Relaxed structures: MnCo3Al2

In MnCo3Al2, every Co atom was replaced by Fe or Ni. Each began in the structure of MnCo3Al2, and the atoms and the lattice relaxed within its symmetry.

MnCo3Al2 (P-3m1), spin-polarized, relaxed in r2SCAN (VASP):
{"group": "P-3m1", "cell": {"a": 4.008, "c": 9.837}, "sites": [["Al", "1a", 0, 0, 0], ["Al", "1b", 0, 0, 0.5], ["Al", "2d", "1/3", "2/3", 0.6693], ["Co", "2c", 0, 0, 0.253], ["Co", "2d", "1/3", "2/3", 0.418], ["Co", "2d", "1/3", "2/3", 0.9159], ["Mn", "2d", "1/3", "2/3", 0.1646]]}

MnFe3Al2 (P-3m1), spin-polarized, relaxed in PBEsol (VASP) (doubtful):
{"group": "P-3m1", "cell": {"a": 3.98, "c": 9.747}, "sites": [["Al", "1a", 0, 0, 0], ["Al", "1b", 0, 0, 0.5], ["Al", "2d", "1/3", "2/3", 0.6687], ["Fe", "2c", 0, 0, 0.2454], ["Fe", "2d", "1/3", "2/3", 0.4131], ["Fe", "2d", "1/3", "2/3", 0.9178], ["Mn", "2d", "1/3", "2/3", 0.1674]]}

MnNi3Al2 (P-3m1), spin-polarized, relaxed in PBEsol (VASP):
{"group": "P-3m1", "cell": {"a": 4.039, "c": 9.915}, "sites": [["Al", "1a", 0, 0, 0], ["Al", "1b", 0, 0, 0.5], ["Al", "2d", "1/3", "2/3", 0.6701], ["Mn", "2d", "1/3", "2/3", 0.1657], ["Ni", "2c", 0, 0, 0.2507], ["Ni", "2d", "1/3", "2/3", 0.4182], ["Ni", "2d", "1/3", "2/3", 0.9174]]}
